Relaxed structures from a DFT study of the coincidence interface of Cu(111) with two sheets of graphene

They can include metastable forms and reference structures, such as a clean host or a free molecule. Learned potentials proposed many of the starting structures, and made any amorphous part.

A slab (C52Cu45), relaxed in r2SCAN+rVV10 with the first 26 atoms held:
97
Lattice="7.5521 4.3602 0 -7.5521 4.3602 0 0 0 23.8158" pbc="T T F"
C -0.976 1.006 17.839
C 1.735 1.676 17.839
C 3.091 2.012 17.839
C -0.589 2.347 17.839
C 0.767 2.683 17.839
C -2.912 3.018 17.839
C -1.557 3.353 17.839
C 3.478 3.353 17.839
C -5.236 3.689 17.839
C 4.834 3.689 17.839
C -3.88 4.024 17.839
C 1.154 4.024 17.839
C 2.51 4.36 17.839
C 7.545 4.36 17.839
C -6.204 4.695 17.839
C -1.169 4.695 17.839
C 0.186 5.03 17.839
C 5.221 5.03 17.839
C -3.493 5.366 17.839
C -2.138 5.701 17.839
C 2.897 5.701 17.839
C 4.253 6.037 17.839
C 0.573 6.372 17.839
C 1.929 6.707 17.839
C -1.75 7.043 17.839
C -0.395 7.378 17.839
Cu -3.403 2.064 5.52
Cu -0.887 2.064 5.491
Cu 1.64 2.076 5.491
Cu -7.165 4.243 5.491
Cu -2.145 4.243 5.492
Cu 0.374 4.245 5.502
Cu 5.42 4.245 5.502
Cu -4.655 4.254 5.502
Cu 2.897 4.255 5.52
Cu -3.397 6.437 5.492
Cu -0.871 6.424 5.492
Cu 1.645 6.424 5.52
Cu -2.144 1.333 7.537
Cu 0.38 1.341 7.513
Cu -5.904 3.52 7.537
Cu -3.406 3.52 7.537
Cu -0.898 3.51 7.524
Cu 1.635 3.53 7.537
Cu 4.16 3.53 7.537
Cu -4.655 5.724 7.524
Cu -2.138 5.701 7.515
Cu 0.385 5.693 7.537
Cu -0.86 7.87 7.524
Cu 2.897 5.701 7.586
Cu -0.885 0.611 9.543
Cu 0.38 2.801 9.543
Cu -5.908 4.971 9.543
Cu -3.404 4.972 9.545
Cu -0.873 4.97 9.545
Cu -2.137 7.162 9.545
Cu -4.655 2.774 9.646
Cu -2.185 2.767 9.594
Cu 2.897 2.849 9.594
Cu 1.656 4.985 9.646
Cu 4.138 4.984 9.646
Cu 0.427 7.127 9.594
Cu -0.887 2.05 11.542
Cu 1.627 2.084 11.542
Cu -7.153 4.249 11.542
Cu 0.316 4.207 11.539
Cu 5.481 4.213 11.539
Cu -4.659 4.323 11.539
Cu -2.162 4.25 11.543
Cu -3.382 6.448 11.543
Cu -0.869 6.406 11.543
C 0.38 1.341 14.541
C 1.735 1.677 14.534
C -1.944 2.012 14.505
C -0.589 2.347 14.534
C -4.267 2.682 14.47
C -2.912 3.017 14.501
C 2.123 3.018 14.505
C 3.477 3.354 14.501
C -5.235 3.688 14.494
C -0.201 3.69 14.531
C 1.154 4.026 14.494
C 6.189 4.024 14.531
C -2.525 4.359 14.535
C 7.545 4.36 14.534
C -1.169 4.695 14.544
C 3.864 4.695 14.47
C -4.848 5.03 14.531
C 5.22 5.03 14.494
C -3.493 5.366 14.544
C 1.542 5.367 14.47
C 2.897 5.701 14.454
C -0.782 6.037 14.535
C 0.574 6.373 14.501
C -3.107 6.708 14.535
C -1.75 7.043 14.544
C 0.961 7.714 14.505

A slab (C52Cu46), relaxed in r2SCAN+rVV10 with the first 26 atoms held:
98
Lattice="7.5521 4.3602 0 -7.5521 4.3602 0 0 0 23.8158" pbc="T T F"
C 0 0 17.839
C -0.968 1.006 17.839
C 1.743 1.677 17.839
C 3.098 2.012 17.839
C -0.581 2.348 17.839
C 0.775 2.683 17.839
C -2.905 3.019 17.839
C -1.549 3.354 17.839
C 3.486 3.354 17.839
C -5.228 3.689 17.839
C 4.841 3.689 17.839
C -3.873 4.025 17.839
C 1.162 4.025 17.839
C 2.517 4.36 17.839
C -6.197 4.696 17.839
C -1.162 4.696 17.839
C 0.194 5.031 17.839
C 5.228 5.031 17.839
C -3.486 5.366 17.839
C -2.13 5.702 17.839
C 2.905 5.702 17.839
C 4.26 6.037 17.839
C 0.581 6.373 17.839
C 1.936 6.708 17.839
C -1.743 7.043 17.839
C -0.387 7.379 17.839
Cu -2.689 2.79 5.414
Cu -0.171 2.787 5.409
Cu 2.351 2.782 5.389
Cu -6.458 4.966 5.39
Cu -3.941 4.964 5.406
Cu -1.433 4.967 5.415
Cu 1.081 4.962 5.402
Cu 3.605 4.969 5.399
Cu 6.124 4.976 5.402
Cu -0.173 7.147 5.4
Cu 2.344 7.14 5.399
Cu -2.683 7.153 5.4
Cu -1.432 2.072 7.446
Cu 1.097 2.055 7.422
Cu -5.201 4.229 7.423
Cu -0.182 4.237 7.446
Cu 2.344 4.234 7.421
Cu 4.868 4.257 7.431
Cu -3.935 6.422 7.423
Cu -1.43 6.423 7.438
Cu 1.076 6.409 7.431
Cu 3.602 6.419 7.436
Cu -0.167 8.606 7.423
Cu -2.687 4.24 7.46
Cu 3.612 3.517 9.446
Cu -5.193 5.686 9.444
Cu 1.087 7.865 9.448
Cu -0.179 1.345 9.458
Cu -3.922 3.501 9.502
Cu 1.074 3.517 9.457
Cu -2.666 5.677 9.504
Cu -0.204 5.67 9.508
Cu 2.351 5.694 9.458
Cu 4.868 5.734 9.507
Cu -1.43 7.87 9.459
Cu -1.453 3.527 9.561
Cu -3.98 4.981 11.444
Cu -0.111 2.757 11.455
Cu 2.362 2.79 11.471
Cu -6.459 4.951 11.471
Cu 1.106 4.96 11.459
Cu 3.611 4.967 11.462
Cu 6.14 4.958 11.457
Cu -0.173 7.143 11.463
Cu 2.331 7.138 11.454
Cu -2.693 7.162 11.454
C -0.997 0.978 14.531
C 0.359 1.314 14.548
C -1.966 1.985 14.495
C 3.07 1.985 14.548
C -4.289 2.656 14.499
C 0.746 2.655 14.535
C -1.578 3.326 14.471
C -0.222 3.661 14.49
C 4.813 3.662 14.542
C -3.901 3.998 14.494
C 6.168 3.997 14.542
C -2.545 4.333 14.471
C 2.489 4.332 14.541
C 3.844 4.668 14.532
C -4.869 5.004 14.537
C 0.166 5.003 14.498
C 1.521 5.339 14.524
C -2.157 5.674 14.496
C -0.802 6.01 14.502
C 4.231 6.01 14.502
C -3.126 6.681 14.53
C 1.908 6.681 14.526
C -0.415 7.351 14.534
C 0.94 7.687 14.543
C 2.102 2.991 14.55
C -6.225 4.668 14.554

A slab (C52Cu47), relaxed in r2SCAN+rVV10 with the first 26 atoms held:
99
Lattice="7.5521 4.3602 0 -7.5521 4.3602 0 0 0 23.8158" pbc="T T F"
C 0.368 1.326 17.839
C 1.724 1.661 17.839
C -1.955 1.997 17.839
C -0.6 2.332 17.839
C -4.279 2.667 17.839
C -2.924 3.003 17.839
C 2.111 3.003 17.839
C 3.467 3.338 17.839
C -5.247 3.674 17.839
C -0.213 3.674 17.839
C 1.143 4.009 17.839
C 6.178 4.009 17.839
C -2.536 4.344 17.839
C -1.181 4.68 17.839
C 3.854 4.68 17.839
C -4.86 5.015 17.839
C 5.21 5.015 17.839
C -3.504 5.351 17.839
C 1.53 5.351 17.839
C 2.886 5.686 17.839
C -0.793 6.021 17.839
C 0.562 6.357 17.839
C -3.117 6.692 17.839
C -1.762 7.028 17.839
C 0.949 7.698 17.839
C -0.019 8.705 17.839
Cu 0.177 0.652 5.293
Cu -3.6 2.838 5.293
Cu -1.079 2.832 5.286
Cu 1.437 2.835 5.293
Cu 3.947 2.835 5.293
Cu -4.86 5.015 5.299
Cu -2.345 5.012 5.293
Cu 0.175 5.015 5.285
Cu 2.692 5.021 5.286
Cu 5.21 5.015 5.286
Cu -1.089 7.192 5.286
Cu 1.432 7.198 5.293
Cu -2.337 2.109 7.317
Cu 0.184 2.103 7.323
Cu 2.692 2.106 7.333
Cu -6.117 4.289 7.333
Cu -3.603 4.29 7.333
Cu -1.082 4.284 7.316
Cu 1.436 4.293 7.316
Cu 3.948 4.293 7.317
Cu 6.466 4.284 7.317
Cu -2.352 6.464 7.323
Cu 0.169 6.469 7.316
Cu 2.692 6.479 7.323
Cu 0.179 3.558 9.35
Cu -1.089 5.74 9.35
Cu 1.435 5.747 9.35
Cu -1.078 1.38 9.351
Cu 1.456 1.368 9.403
Cu -4.859 3.588 9.403
Cu -2.35 3.567 9.36
Cu 2.691 3.553 9.36
Cu 5.205 3.558 9.351
Cu -3.624 5.729 9.403
Cu 3.95 5.748 9.351
Cu 0.183 7.926 9.36
Cu 0.161 0.65 11.364
Cu -3.59 2.826 11.364
Cu -1.081 2.834 11.377
Cu 1.425 2.847 11.364
Cu 3.953 2.85 11.364
Cu -2.328 5.017 11.364
Cu 0.175 5.015 11.382
Cu 2.692 5.018 11.377
Cu 5.21 5.015 11.383
Cu -1.086 7.194 11.377
Cu 1.428 7.182 11.364
C -0.987 0.991 14.536
C 1.724 1.662 14.497
C 3.08 1.997 14.496
C -0.6 2.332 14.535
C 0.756 2.668 14.522
C -2.924 3.002 14.523
C -1.568 3.338 14.534
C 3.467 3.338 14.523
C -5.248 3.674 14.497
C 4.823 3.673 14.536
C -3.892 4.008 14.496
C 1.143 4.009 14.535
C 2.499 4.345 14.534
C -6.216 4.68 14.496
C -1.181 4.679 14.535
C 0.175 5.015 14.539
C 5.21 5.015 14.542
C -3.504 5.35 14.497
C -2.149 5.685 14.522
C 2.885 5.686 14.535
C 4.241 6.021 14.536
C 0.562 6.357 14.535
C 1.917 6.692 14.522
C -1.761 7.027 14.535
C -0.407 7.363 14.534
C -0.019 8.705 14.523

A slab (C52Cu48), relaxed in r2SCAN+rVV10 with the first 26 atoms held:
100
Lattice="7.5521 4.3602 0 -7.5521 4.3602 0 0 0 23.8158" pbc="T T F"
C -0.976 0.972 17.839
C 1.735 1.643 17.839
C 3.09 1.979 17.839
C -0.589 2.314 17.839
C 0.767 2.649 17.839
C -2.913 2.985 17.839
C -1.557 3.32 17.839
C 3.478 3.32 17.839
C -5.236 3.656 17.839
C 4.833 3.656 17.839
C -3.881 3.991 17.839
C 1.154 3.991 17.839
C 2.509 4.326 17.839
C -6.205 4.662 17.839
C -1.17 4.662 17.839
C 0.186 4.997 17.839
C 5.22 4.997 17.839
C -3.494 5.333 17.839
C -2.138 5.668 17.839
C 2.897 5.668 17.839
C 4.252 6.003 17.839
C 0.573 6.339 17.839
C 1.928 6.674 17.839
C -1.751 7.01 17.839
C -0.395 7.345 17.839
C -0.008 8.687 17.839
Cu -1.073 1.364 5.122
Cu 1.445 1.364 5.122
Cu -4.849 3.544 5.122
Cu -2.332 3.544 5.122
Cu 0.186 3.544 5.122
Cu 2.703 3.544 5.122
Cu 5.221 3.544 5.122
Cu -3.59 5.724 5.122
Cu -1.073 5.724 5.122
Cu 1.444 5.724 5.122
Cu 3.962 5.724 5.122
Cu 0.186 7.904 5.122
Cu 0.186 0.637 7.156
Cu -3.591 2.817 7.156
Cu -1.073 2.817 7.156
Cu 1.445 2.817 7.156
Cu 3.962 2.817 7.156
Cu -4.849 4.997 7.156
Cu -2.332 4.997 7.156
Cu 0.186 4.997 7.157
Cu 2.703 4.997 7.156
Cu 5.22 4.997 7.155
Cu -1.073 7.177 7.156
Cu 1.444 7.178 7.156
Cu -2.332 2.091 9.197
Cu 0.187 2.091 9.198
Cu 2.704 2.09 9.199
Cu -6.108 4.271 9.199
Cu -3.591 4.27 9.199
Cu -1.073 4.27 9.199
Cu 1.445 4.271 9.199
Cu 3.962 4.27 9.197
Cu 6.48 4.271 9.197
Cu -2.331 6.45 9.198
Cu 0.186 6.451 9.199
Cu 2.702 6.451 9.198
Cu -1.074 1.366 11.227
Cu 1.445 1.365 11.232
Cu -4.851 3.543 11.232
Cu -2.334 3.544 11.23
Cu 0.185 3.545 11.232
Cu 2.704 3.542 11.23
Cu 5.223 3.544 11.227
Cu -3.589 5.723 11.232
Cu -1.072 5.724 11.232
Cu 1.444 5.723 11.232
Cu 3.96 5.722 11.227
Cu 0.187 7.906 11.23
C 0.379 1.307 14.502
C 1.735 1.643 14.5
C -1.944 1.979 14.505
C -0.589 2.314 14.504
C -4.268 2.65 14.502
C -2.912 2.985 14.503
C 2.122 2.985 14.5
C 3.477 3.321 14.503
C -5.236 3.656 14.5
C -0.201 3.655 14.5
C 1.154 3.991 14.501
C 6.188 3.991 14.505
C -2.525 4.326 14.5
C -1.17 4.662 14.501
C 3.865 4.662 14.505
C -4.849 4.997 14.499
C 5.22 4.997 14.508
C -3.494 5.333 14.5
C 1.541 5.333 14.5
C 2.897 5.669 14.504
C -0.783 6.003 14.5
C 0.573 6.339 14.501
C -3.107 6.674 14.502
C -1.751 7.01 14.504
C 0.96 7.68 14.5
C -0.008 8.686 14.503

A slab (C52Cu48), relaxed in r2SCAN+rVV10 with the first 26 atoms held:
100
Lattice="7.5521 4.3602 0 -7.5521 4.3602 0 0 0 23.8158" pbc="T T F"
C -0.996 0.986 17.839
C 1.715 1.656 17.839
C 3.07 1.992 17.839
C -0.609 2.327 17.839
C 0.747 2.663 17.839
C -2.933 2.998 17.839
C -1.577 3.333 17.839
C 3.458 3.333 17.839
C -5.256 3.669 17.839
C 4.813 3.669 17.839
C -3.901 4.004 17.839
C 1.134 4.004 17.839
C 2.489 4.34 17.839
C -6.224 4.675 17.839
C -1.19 4.675 17.839
C 0.166 5.01 17.839
C 5.201 5.01 17.839
C -3.513 5.346 17.839
C -2.158 5.681 17.839
C 2.877 5.681 17.839
C 4.232 6.017 17.839
C 0.553 6.352 17.839
C 1.909 6.687 17.839
C -1.771 7.023 17.839
C -0.415 7.358 17.839
C -0.028 8.7 17.839
Cu -1.287 2.159 5.128
Cu 1.231 2.16 5.129
Cu -5.063 4.34 5.128
Cu -2.545 4.34 5.128
Cu -0.028 4.34 5.129
Cu 2.489 4.34 5.129
Cu 5.007 4.339 5.129
Cu -3.804 6.52 5.129
Cu -1.286 6.52 5.128
Cu 1.231 6.52 5.129
Cu 3.748 6.52 5.129
Cu -0.028 8.7 5.129
Cu -0.028 1.433 7.163
Cu -3.804 3.613 7.163
Cu -1.286 3.613 7.163
Cu 1.231 3.613 7.164
Cu 3.748 3.613 7.164
Cu -5.063 5.793 7.163
Cu -2.545 5.793 7.163
Cu -0.028 5.793 7.163
Cu 2.49 5.793 7.164
Cu 5.007 5.793 7.163
Cu -1.287 7.973 7.163
Cu 1.231 7.973 7.163
Cu -2.545 2.886 9.208
Cu -0.027 2.886 9.209
Cu 2.489 2.886 9.211
Cu -6.321 5.066 9.21
Cu -3.804 5.066 9.208
Cu -1.286 5.067 9.208
Cu 1.231 5.066 9.211
Cu 3.748 5.066 9.211
Cu 6.266 5.066 9.21
Cu -2.545 7.247 9.209
Cu -0.028 7.247 9.21
Cu 2.489 7.246 9.209
Cu -0.026 1.433 11.25
Cu -3.803 3.611 11.244
Cu -1.285 3.615 11.244
Cu 1.231 3.614 11.25
Cu 3.747 3.613 11.25
Cu -5.063 5.791 11.248
Cu -2.547 5.793 11.244
Cu -0.029 5.795 11.248
Cu 2.49 5.792 11.25
Cu 5.009 5.793 11.248
Cu -1.288 7.974 11.25
Cu 1.23 7.972 11.25
C 0.359 1.321 14.511
C 1.715 1.657 14.513
C -1.965 1.992 14.518
C -0.609 2.327 14.517
C -4.288 2.663 14.518
C -2.933 2.998 14.524
C 2.102 2.998 14.512
C 3.458 3.334 14.513
C -5.256 3.669 14.517
C -0.222 3.668 14.518
C 1.134 4.004 14.513
C 6.169 4.004 14.511
C -2.545 4.34 14.527
C -1.19 4.675 14.524
C 3.845 4.675 14.512
C -4.869 5.011 14.518
C 5.2 5.01 14.513
C -3.513 5.346 14.524
C 1.521 5.346 14.512
C 2.876 5.681 14.513
C -0.802 6.016 14.518
C 0.553 6.352 14.513
C -3.126 6.687 14.518
C -1.77 7.023 14.517
C 0.94 7.694 14.511
C -0.028 8.7 14.511

A slab (C52Cu48), relaxed in r2SCAN+rVV10 with the first 26 atoms held:
100
Lattice="7.5521 4.3602 0 -7.5521 4.3602 0 0 0 23.8158" pbc="T T F"
C -0.948 0.968 17.839
C 1.763 1.638 17.839
C 3.119 1.974 17.839
C -0.561 2.309 17.839
C 0.795 2.645 17.839
C -2.884 2.98 17.839
C -1.529 3.315 17.839
C 3.506 3.315 17.839
C -5.208 3.651 17.839
C 4.861 3.651 17.839
C -3.853 3.986 17.839
C 1.182 3.986 17.839
C 2.538 4.322 17.839
C -6.176 4.657 17.839
C -1.141 4.657 17.839
C 0.214 4.992 17.839
C 5.249 4.992 17.839
C -3.465 5.328 17.839
C -2.11 5.663 17.839
C 2.925 5.663 17.839
C 4.281 5.999 17.839
C 0.601 6.334 17.839
C 1.957 6.669 17.839
C -1.722 7.005 17.839
C -0.367 7.34 17.839
C 0.02 8.682 17.839
Cu -1.238 2.142 5.13
Cu 1.279 2.141 5.13
Cu -5.014 4.321 5.13
Cu -2.497 4.322 5.131
Cu 0.02 4.322 5.13
Cu 2.538 4.322 5.13
Cu 5.055 4.322 5.13
Cu -3.756 6.502 5.13
Cu -1.239 6.502 5.13
Cu 1.279 6.502 5.13
Cu 3.797 6.502 5.13
Cu 0.02 8.682 5.13
Cu 0.021 1.415 7.165
Cu -3.756 3.595 7.166
Cu -1.238 3.595 7.166
Cu 1.279 3.595 7.164
Cu 3.796 3.595 7.164
Cu -5.014 5.774 7.165
Cu -2.497 5.775 7.166
Cu 0.02 5.775 7.165
Cu 2.538 5.775 7.164
Cu 5.056 5.775 7.165
Cu -1.238 7.956 7.165
Cu 1.279 7.955 7.165
Cu -2.496 2.869 9.208
Cu 0.021 2.868 9.207
Cu 2.538 2.868 9.205
Cu -6.273 5.047 9.207
Cu -3.756 5.048 9.208
Cu -1.239 5.049 9.208
Cu 1.278 5.048 9.205
Cu 3.797 5.049 9.205
Cu 6.315 5.049 9.207
Cu -2.497 7.229 9.207
Cu 0.019 7.229 9.207
Cu 2.537 7.228 9.207
Cu -1.238 2.142 11.241
Cu 1.281 2.14 11.238
Cu -5.015 4.321 11.241
Cu -2.497 4.322 11.242
Cu 0.02 4.319 11.238
Cu 2.538 4.322 11.233
Cu 5.055 4.325 11.238
Cu -3.754 6.503 11.238
Cu -1.239 6.502 11.241
Cu 1.276 6.501 11.238
Cu 3.794 6.503 11.238
Cu 0.02 8.682 11.242
C 0.407 1.303 14.506
C 1.763 1.639 14.51
C -1.916 1.974 14.507
C -0.561 2.309 14.507
C -4.239 2.644 14.51
C -2.884 2.98 14.508
C 2.15 2.98 14.518
C 3.506 3.315 14.519
C -5.208 3.651 14.507
C -0.173 3.651 14.51
C 1.182 3.987 14.519
C 6.217 3.986 14.506
C -2.497 4.322 14.504
C -1.141 4.657 14.508
C 3.893 4.657 14.518
C -4.821 4.992 14.507
C 5.249 4.992 14.51
C -3.465 5.328 14.508
C 1.57 5.328 14.518
C 2.925 5.663 14.519
C -0.754 5.999 14.507
C 0.602 6.334 14.51
C -3.078 6.669 14.51
C -1.722 7.005 14.507
C 0.989 7.676 14.506
C 0.02 8.682 14.503

A slab (C52Cu48), relaxed in r2SCAN+rVV10 with the first 26 atoms held:
100
Lattice="7.5521 4.3602 0 -7.5521 4.3602 0 0 0 23.8158" pbc="T T F"
C -0.986 0.928 17.839
C 1.725 1.599 17.839
C 3.08 1.934 17.839
C -0.599 2.269 17.839
C 0.757 2.605 17.839
C -2.922 2.94 17.839
C -1.567 3.276 17.839
C 3.468 3.276 17.839
C -5.246 3.611 17.839
C 4.823 3.611 17.839
C -3.891 3.946 17.839
C 1.144 3.946 17.839
C 2.5 4.282 17.839
C -6.214 4.617 17.839
C -1.18 4.617 17.839
C 0.176 4.953 17.839
C 5.211 4.953 17.839
C -3.503 5.288 17.839
C -2.148 5.623 17.839
C 2.887 5.623 17.839
C 4.242 5.959 17.839
C 0.563 6.294 17.839
C 1.919 6.63 17.839
C -1.761 6.965 17.839
C -0.405 7.3 17.839
C -0.018 8.642 17.839
Cu -1.083 1.319 5.133
Cu 1.434 1.319 5.132
Cu -4.859 3.499 5.132
Cu -2.341 3.499 5.132
Cu 0.176 3.499 5.132
Cu 2.693 3.499 5.132
Cu 5.21 3.499 5.133
Cu -3.6 5.679 5.132
Cu -1.083 5.679 5.132
Cu 1.435 5.679 5.132
Cu 3.952 5.679 5.133
Cu 0.176 7.859 5.132
Cu 0.176 0.592 7.168
Cu -3.6 2.773 7.168
Cu -1.083 2.772 7.167
Cu 1.435 2.772 7.167
Cu 3.952 2.773 7.168
Cu -4.859 4.953 7.168
Cu -2.342 4.953 7.167
Cu 0.176 4.953 7.167
Cu 2.694 4.953 7.167
Cu 5.211 4.953 7.168
Cu -1.083 7.133 7.167
Cu 1.435 7.133 7.167
Cu -2.342 2.046 9.215
Cu 0.176 2.046 9.213
Cu 2.694 2.045 9.214
Cu -6.118 4.227 9.214
Cu -3.601 4.226 9.214
Cu -1.083 4.225 9.212
Cu 1.435 4.226 9.212
Cu 3.952 4.226 9.215
Cu 6.469 4.226 9.215
Cu -2.342 6.406 9.213
Cu 0.176 6.407 9.212
Cu 2.693 6.407 9.213
Cu 0.176 4.953 11.248
Cu 0.176 0.593 11.254
Cu -3.601 2.772 11.254
Cu -1.081 2.771 11.252
Cu 1.437 2.774 11.252
Cu 3.952 2.772 11.254
Cu -2.342 4.95 11.252
Cu -4.859 4.953 11.255
Cu 2.693 4.955 11.252
Cu 5.211 4.953 11.255
Cu -1.085 7.132 11.252
Cu 1.432 7.134 11.252
C 0.369 1.263 14.515
C 1.725 1.599 14.516
C -1.954 1.934 14.516
C -0.599 2.27 14.52
C -4.278 2.605 14.515
C -2.923 2.94 14.516
C 2.112 2.94 14.519
C 3.468 3.275 14.516
C -5.246 3.611 14.516
C -0.212 3.611 14.527
C 1.144 3.946 14.528
C 6.179 3.947 14.516
C -2.535 4.282 14.519
C -1.18 4.618 14.528
C 3.855 4.617 14.516
C -4.859 4.953 14.511
C 5.211 4.953 14.513
C -3.503 5.288 14.516
C 1.531 5.288 14.527
C 2.887 5.623 14.52
C -0.792 5.959 14.527
C 0.564 6.294 14.528
C -3.116 6.63 14.515
C -1.76 6.965 14.52
C 0.951 7.636 14.519
C -0.018 8.642 14.516

A slab (C52Cu49), relaxed in r2SCAN+rVV10 with the first 26 atoms held:
101
Lattice="7.5521 4.3602 0 -7.5521 4.3602 0 0 0 23.8158" pbc="T T F"
C 0.038 0.042 17.839
C 0.425 1.384 17.839
C 1.78 1.719 17.839
C -1.899 2.055 17.839
C -0.543 2.39 17.839
C -4.223 2.725 17.839
C -2.867 3.061 17.839
C 2.168 3.061 17.839
C 3.523 3.396 17.839
C -5.191 3.732 17.839
C -0.156 3.732 17.839
C 1.199 4.067 17.839
C 6.234 4.067 17.839
C -2.48 4.402 17.839
C -1.124 4.738 17.839
C 3.91 4.738 17.839
C -4.804 5.073 17.839
C 5.266 5.073 17.839
C -3.448 5.409 17.839
C 1.587 5.409 17.839
C 2.942 5.744 17.839
C -0.737 6.079 17.839
C 0.618 6.415 17.839
C -3.061 6.75 17.839
C -1.705 7.086 17.839
C 1.006 7.757 17.839
Cu 0.523 0.99 4.671
Cu -3.251 3.173 4.671
Cu -0.737 3.167 4.662
Cu 1.777 3.173 4.671
Cu 4.292 3.176 4.662
Cu 5.555 5.35 4.671
Cu -4.511 5.355 4.671
Cu -1.996 5.352 4.651
Cu 0.522 5.352 4.651
Cu 3.037 5.355 4.671
Cu -0.737 7.534 4.651
Cu 1.786 7.536 4.662
Cu -1.994 2.439 6.708
Cu 0.52 2.439 6.708
Cu 3.034 2.451 6.708
Cu -5.765 4.628 6.708
Cu -3.251 4.628 6.702
Cu -0.737 4.619 6.68
Cu 1.777 4.628 6.702
Cu 4.29 4.628 6.708
Cu 6.815 4.623 6.702
Cu -2.002 6.81 6.68
Cu 0.528 6.81 6.68
Cu 3.044 6.812 6.708
Cu -1.993 3.892 8.737
Cu 0.519 3.892 8.738
Cu 5.548 3.901 8.737
Cu -3.26 6.086 8.738
Cu -0.737 6.079 8.687
Cu 1.786 6.086 8.737
Cu 0.53 8.261 8.738
Cu -0.737 1.715 8.767
Cu 1.78 1.719 8.758
Cu -4.509 3.902 8.767
Cu 3.035 3.901 8.767
Cu 4.298 6.079 8.757
Cu -2.017 5.34 10.73
Cu 0.544 5.341 10.73
Cu -0.737 7.558 10.73
Cu 0.523 1 10.802
Cu -3.26 3.168 10.801
Cu -0.737 3.183 10.815
Cu 1.786 3.167 10.802
Cu 4.307 3.168 10.815
Cu -4.521 5.35 10.802
Cu 3.046 5.35 10.801
Cu 5.555 5.36 10.801
Cu 1.771 7.527 10.815
Cu -0.737 6.079 12.559
C -0.931 1.05 14.499
C 0.425 1.383 14.481
C -1.9 2.055 14.5
C 3.134 2.056 14.486
C -4.222 2.725 14.5
C 0.812 2.723 14.486
C 2.167 3.061 14.481
C -1.513 3.394 14.528
C -0.157 3.725 14.531
C 4.877 3.734 14.528
C -3.837 4.066 14.499
C 6.232 4.073 14.536
C -2.484 4.398 14.536
C 2.556 4.402 14.499
C -6.157 4.739 14.486
C 3.911 4.739 14.5
C -4.803 5.074 14.481
C 1.593 5.408 14.536
C 4.298 6.079 14.497
C -3.066 6.754 14.531
C 1.977 6.75 14.528
C 1.012 7.759 14.531
C 0.238 5.066 14.559
C -2.103 5.742 14.559
C -0.737 6.079 14.598
C -0.346 7.431 14.559

A slab (C52Cu50), relaxed in r2SCAN+rVV10 with the first 26 atoms held:
102
Lattice="7.5521 4.3602 0 -7.5521 4.3602 0 0 0 23.8158" pbc="T T F"
C 0 0 17.839
C 0.387 1.342 17.839
C 1.743 1.677 17.839
C -1.936 2.012 17.839
C -0.581 2.348 17.839
C -4.26 2.683 17.839
C -2.905 3.019 17.839
C 2.13 3.019 17.839
C 3.486 3.354 17.839
C -5.228 3.689 17.839
C -0.194 3.689 17.839
C 1.162 4.025 17.839
C 6.197 4.025 17.839
C -2.517 4.36 17.839
C -1.162 4.696 17.839
C 3.873 4.696 17.839
C -4.841 5.031 17.839
C 5.228 5.031 17.839
C -3.486 5.366 17.839
C 1.549 5.366 17.839
C 2.905 5.702 17.839
C -0.775 6.037 17.839
C 0.581 6.373 17.839
C -3.098 6.708 17.839
C -1.743 7.043 17.839
C 0.968 7.714 17.839
Cu 0.344 0.369 4.489
Cu -3.44 2.536 4.502
Cu -0.925 2.547 4.506
Cu 1.593 2.55 4.475
Cu 4.116 2.547 4.456
Cu -4.696 4.721 4.476
Cu -2.182 4.721 4.482
Cu 0.329 4.729 4.5
Cu 2.85 4.727 4.483
Cu 5.379 4.729 4.484
Cu -0.916 6.91 4.483
Cu 1.596 6.902 4.507
Cu 0.339 1.826 6.526
Cu 2.855 1.82 6.492
Cu -5.949 3.997 6.528
Cu -3.441 3.986 6.521
Cu -0.934 4.001 6.544
Cu 1.584 4.005 6.52
Cu 4.114 4.003 6.496
Cu 6.645 4.007 6.521
Cu -2.178 6.178 6.496
Cu 2.85 6.169 6.548
Cu -2.18 1.814 6.552
Cu 0.333 6.181 6.551
Cu 2.846 3.279 8.522
Cu 5.38 3.278 8.518
Cu -3.44 5.443 8.524
Cu -0.908 1.098 8.59
Cu 1.597 1.093 8.556
Cu -4.698 3.264 8.583
Cu -2.192 3.275 8.607
Cu 0.325 3.28 8.575
Cu 1.592 5.443 8.609
Cu 4.11 5.438 8.593
Cu -0.937 5.458 8.59
Cu 0.348 7.641 8.59
Cu 4.113 2.547 10.493
Cu -3.444 2.54 10.641
Cu -0.934 2.561 10.639
Cu 1.561 2.556 10.58
Cu -4.707 4.704 10.599
Cu 0.327 4.728 10.641
Cu 5.387 4.744 10.61
Cu -0.899 6.912 10.609
Cu 1.603 6.892 10.641
Cu 0.345 0.372 10.666
Cu -2.197 4.743 10.666
Cu 2.858 4.704 10.67
Cu 2.917 1.906 12.426
Cu 5.248 3.192 12.446
C -1.035 0.991 14.515
C 1.662 1.657 14.516
C 3.026 1.994 14.532
C -0.652 2.331 14.503
C 0.699 2.67 14.513
C -2.975 3 14.508
C -1.621 3.335 14.5
C 3.408 3.345 14.539
C -5.3 3.669 14.528
C 4.77 3.678 14.514
C -3.945 4.001 14.531
C 1.088 4.009 14.515
C 2.443 4.348 14.528
C 7.483 4.343 14.527
C -6.27 4.672 14.529
C -1.231 4.673 14.512
C 0.123 5.013 14.504
C 5.162 5.024 14.513
C -3.552 5.338 14.543
C -2.198 5.673 14.534
C 2.835 5.686 14.511
C 4.19 6.022 14.507
C 0.513 6.353 14.512
C 1.867 6.69 14.511
C -1.808 7.02 14.51
C -0.449 7.36 14.519
